Relaxed structures: Fm-3m Rh(111) on Fm-3m HfN(100)

5 cells of Rh(111) on 3 of HfN(100), with [1-21] along [001]; the film is strained by +0.9% and −2.9% in the plane and +0.7% along its normal. The learned potential PET-MAD placed the film on the substrate, for up to three pairs of terminations. DFT then relaxed up to 6 Å on each side of the interface, with the rest of the substrate held and the rest of the film rigid, and the same atoms of each slab alone.

The interface (Hf18N18Rh30), relaxed in r2SCAN+rVV10:
66
Lattice="3.192 3.192 0 -6.3839 3.192 0 0 0 38.4" pbc="T T F"
N -6.377 3.192 6.697
N -3.185 3.192 6.697
N 0.007 3.192 6.697
Hf -1.591 1.596 6.898
Hf -4.783 4.788 6.898
Hf -1.591 4.788 6.898
N -1.592 1.595 9.036
N -4.784 4.787 9.036
N -1.592 4.787 9.036
Hf -6.382 3.191 9.058
Hf -3.19 3.191 9.058
Hf 0.002 3.191 9.058
N 0 0 11.309
Hf -1.596 1.596 11.309
Hf 1.596 1.596 11.309
N -3.192 3.192 11.309
N 0 3.192 11.309
Hf -1.596 4.788 11.309
N -1.598 1.594 13.572
N 1.594 1.595 13.57
Hf -3.194 3.191 13.563
Hf -0.002 3.191 13.563
Hf 3.19 3.19 13.563
N -1.599 4.786 13.572
Hf -1.599 1.596 15.897
Hf 1.588 1.589 15.895
N -3.195 3.19 15.883
N -0.004 3.19 15.882
N 3.186 3.187 15.881
Hf -1.597 4.786 15.898
N -1.597 1.595 17.989
N 1.579 1.582 17.98
N -1.597 4.788 17.989
Hf -3.182 3.203 18.504
Hf 0.008 3.202 18.505
Hf 3.152 3.153 18.488
Rh 0.752 0.775 20.824
Rh -3.72 2.017 20.812
Rh -1.196 2.685 20.818
Rh 1.4 3.298 20.855
Rh -3.106 4.612 20.854
Rh -0.728 1.2 23.064
Rh 1.825 1.845 23.079
Rh -2.659 3.111 23.053
Rh -0.1 3.745 23.054
Rh -2.013 5.676 23.063
Rh -2.214 1.633 25.235
Rh 0.341 2.274 25.249
Rh -4.128 3.552 25.247
Rh -1.577 4.188 25.233
Rh 2.895 2.913 25.255
Rh 0.782 0.801 27.448
Rh -3.687 2.078 27.448
Rh -1.133 2.716 27.448
Rh 1.42 3.355 27.448
Rh -3.049 4.631 27.448
Rh -0.699 1.233 29.622
Rh 1.855 1.871 29.622
Rh -2.614 3.148 29.622
Rh -0.06 3.786 29.622
Rh -1.975 5.701 29.622
Rh -2.176 1.672 31.777
Rh 0.377 2.31 31.777
Rh 2.931 2.949 31.777
Rh -4.092 3.587 31.777
Rh -1.538 4.225 31.777

The strained slab of Fm-3m Rh(111) alone (Rh30), relaxed in r2SCAN+rVV10:
30
Lattice="3.192 3.192 0 -6.3839 3.192 0 0 0 24" pbc="T T F"
Rh 0.731 0.745 6.566
Rh -3.738 2.022 6.566
Rh -1.185 2.66 6.566
Rh 1.369 3.298 6.565
Rh -3.102 4.576 6.565
Rh -0.745 1.188 8.721
Rh 1.808 1.827 8.721
Rh -2.66 3.104 8.719
Rh -0.105 3.742 8.719
Rh -2.022 5.657 8.72
Rh -2.219 1.632 10.895
Rh 0.334 2.27 10.896
Rh 2.889 2.908 10.895
Rh -4.134 3.546 10.896
Rh -1.58 4.185 10.895
Rh 0.775 0.798 13.106
Rh -3.694 2.075 13.106
Rh -1.141 2.713 13.106
Rh 1.413 3.352 13.106
Rh -3.056 4.628 13.106
Rh -0.706 1.23 15.279
Rh 1.848 1.868 15.279
Rh -2.621 3.145 15.279
Rh -0.067 3.783 15.279
Rh -1.982 5.698 15.279
Rh -2.183 1.669 17.435
Rh 0.37 2.307 17.435
Rh 2.924 2.945 17.435
Rh -4.099 3.584 17.435
Rh -1.545 4.222 17.435
